Relaxed structures: Fm-3m Na2O(110) on F-43m ZnSe(110)

1 cell of Na2O(110) on 1 of ZnSe(110), with [1-10] along [1-10]; the film is strained by +3.4% and +3.4% in the plane and −1.9% along its normal. The learned potential PET-MAD placed the film on the substrate, for up to three pairs of terminations. DFT then relaxed up to 6 Å on each side of the interface, with the rest of the substrate held and the rest of the film rigid, and the same atoms of each slab alone.

The interface (20 Na, 10 O, 10 Se and 10 Zn atoms), relaxed in r2SCAN+rVV10:
50
Lattice="3.9914 0 0 0 5.6447 0 0 0 50.4" pbc="T T F"
Se 3.988 4.357 6.644
Zn 1.991 3.236 7.276
Zn 0.001 5.633 8.713
Se 1.995 1.408 8.814
Zn 1.997 2.833 10.812
Se 0.001 4.252 10.769
Zn 0 0 12.782
Se 1.996 1.411 12.782
Zn 1.996 2.822 14.778
Se 0 4.234 14.778
Zn 0 0 16.773
Se 1.996 1.411 16.773
Zn 1.996 2.822 18.769
Se 0 4.234 18.769
Se 1.994 1.381 20.715
Zn 3.99 5.621 20.802
Zn 1.992 2.844 22.635
Se 3.988 4.235 22.826
Se 1.988 1.411 24.584
Zn 3.983 0.021 24.9
Na 1.985 3.581 26.328
O 3.982 4.992 26.747
Na 1.986 0.562 27.086
Na 3.98 3.582 28.551
Na 3.981 0.865 28.739
O 1.985 2.176 28.688
Na 1.984 3.622 30.521
O 3.98 5.035 30.535
Na 1.984 0.78 30.6
Na 3.979 0.81 32.458
O 1.983 2.216 32.458
Na 3.98 3.622 32.458
Na 1.984 0.799 34.352
Na 1.984 3.632 34.353
O 3.979 5.038 34.353
Na 3.979 0.81 36.248
O 1.983 2.216 36.247
Na 3.98 3.622 36.247
Na 1.984 0.799 38.142
Na 1.984 3.632 38.142
O 3.979 5.038 38.142
Na 3.979 0.816 40.026
O 1.985 2.216 40.005
Na 3.98 3.615 40.026
Na 1.984 0.79 41.899
Na 1.984 3.641 41.9
O 3.978 5.039 41.993
O 1.986 2.216 43.675
Na 3.983 0.935 43.825
Na 3.981 3.494 43.826

The strained slab of Fm-3m Na2O(110) alone (20 Na and 10 O atoms), relaxed in r2SCAN+rVV10:
30
Lattice="3.9914 0 0 0 5.6447 0 0 0 30.24" pbc="T T F"
Na 1.981 0.69 6.595
Na 1.983 3.775 6.594
O 3.976 5.057 6.745
O 1.979 2.235 8.427
Na 3.975 0.838 8.519
Na 3.976 3.632 8.521
Na 1.979 0.811 10.394
Na 1.979 3.656 10.394
O 3.976 5.057 10.415
Na 3.975 0.828 12.278
O 1.979 2.234 12.278
Na 3.976 3.64 12.278
Na 1.98 0.818 14.172
Na 1.98 3.651 14.173
O 3.975 5.056 14.173
Na 3.975 0.828 16.067
O 1.979 2.234 16.067
Na 3.976 3.64 16.067
Na 1.98 0.818 17.962
Na 1.98 3.651 17.962
O 3.975 5.056 17.962
Na 3.975 0.834 19.846
O 1.981 2.234 19.825
Na 3.976 3.634 19.846
Na 1.98 0.808 21.719
Na 1.98 3.659 21.721
O 3.974 5.057 21.813
O 1.981 2.234 23.495
Na 3.979 0.953 23.645
Na 3.977 3.512 23.646
